Relaxed point defects in PtRb2H6 (P63mc)

Each is one defect in a periodic cell, named by the atoms that it adds and removes. Nearby atoms may have rearranged, and its site needn't be the most stable one. Unless it was free, the lattice is the bulk crystal's, which may come from another functional.

Ba in place of one Rb atom (BaH36Pt6Rb11, charge -3), loosely relaxed in r2SCAN:
54
Lattice="0 0 9.7612 8.8289 5.0973 0 0 10.1947 0" pbc="T T T"
Rb 3.007 5.142 1.093
Rb 0.004 10.13 1.112
Rb 5.83 10.236 1.111
H 1.17 2.71 1.282
H 8.807 9.873 1.288
H 7.625 7.807 1.374
H 5.892 4.765 1.504
H 4.12 7.828 1.492
H 2.914 9.846 1.506
H 7.033 12.9 1.499
H 4.679 2.743 1.573
H 1.763 7.789 1.575
Pt 0.006 3.407 2.268
Pt 5.891 3.415 2.474
Pt 2.958 8.497 2.472
H 1.212 4.103 3.18
H 0.021 2.06 3.255
H 7.69 9.184 3.266
H 2.994 7.147 3.436
H 4.168 9.217 3.368
H 5.888 12.261 3.441
H 7.121 14.296 3.37
H 4.752 4.115 3.453
H 1.804 9.163 3.456
Rb 2.862 1.72 3.776
Rb 5.933 6.832 3.793
Rb 8.798 11.832 3.774
Rb 2.977 5.143 6.033
Rb 5.743 10.218 6.045
Rb 8.755 15.186 6.042
H 1.599 2.44 6.429
H 4.042 2.431 6.411
H 5.918 5.459 6.447
H 1.166 7.409 6.408
H 4.729 7.527 6.438
H 7.169 7.558 6.41
H 8.779 10.38 6.436
H 2.819 10.554 6.413
H 7.59 12.481 6.408
Pt 2.83 1.751 7.37
Pt 5.952 6.857 7.39
Pt 8.799 11.799 7.369
H 1.631 1.051 8.319
H 2.827 3.154 8.316
H 1.171 6 8.323
H 4.759 6.165 8.331
H 7.174 6.181 8.335
H 5.976 8.263 8.328
H 7.603 11.108 8.326
H 4.04 11.249 8.31
H 8.804 13.209 8.296
Ba 0.001 3.408 8.506
Rb 5.882 3.401 8.538
Rb 2.927 8.507 8.537

Ba in place of one Rb atom (BaH36Pt6Rb11, charge -2, atomic moments summing to 0.5 μB), loosely relaxed in r2SCAN:
54
Lattice="0 0 9.7612 8.8289 5.0973 0 0 10.1947 0" pbc="T T T"
Rb 3.026 5.139 1.062
Rb 5.821 10.229 1.089
Rb 8.828 15.206 1.082
H 1.166 2.694 1.247
H 7.62 7.799 1.308
H 8.817 9.842 1.253
H 5.905 4.739 1.527
H 4.122 7.839 1.522
H 2.921 9.858 1.544
H 7.052 12.886 1.529
H 4.712 2.735 1.565
H 1.788 7.813 1.558
Pt 0.009 3.397 2.215
Pt 2.951 8.5 2.491
Pt 5.899 13.591 2.49
H 1.222 4.096 3.13
H 0.024 2.083 3.199
H 7.714 9.169 3.213
H 4.735 4.11 3.434
H 2.983 7.125 3.421
H 4.127 9.189 3.428
H 7.09 14.266 3.42
H 1.787 9.147 3.479
H 5.876 12.256 3.469
Rb 2.867 1.752 3.74
Rb 0.007 6.709 3.742
Rb 5.923 6.827 3.732
Rb 3.016 5.15 5.989
Rb 5.756 10.24 6.011
Rb 8.791 15.159 6.003
H 1.629 2.425 6.403
H 4.043 2.418 6.406
H 5.959 5.479 6.4
H 1.167 7.394 6.413
H 4.78 7.537 6.409
H 7.188 7.557 6.362
H 8.792 10.391 6.406
H 2.839 10.56 6.422
H 7.618 12.471 6.428
Pt 5.99 6.857 7.346
Pt 2.844 1.748 7.364
Pt 8.819 11.782 7.371
H 1.651 1.059 8.322
H 2.842 3.154 8.293
H 1.2 5.976 8.299
H 4.808 6.168 8.295
H 7.208 6.172 8.29
H 0.005 8.061 8.326
H 6.012 8.247 8.303
H 7.631 11.084 8.333
H 4.04 11.265 8.321
Rb 5.897 3.415 8.533
Rb 2.972 8.494 8.535
Ba 8.819 8.479 8.465
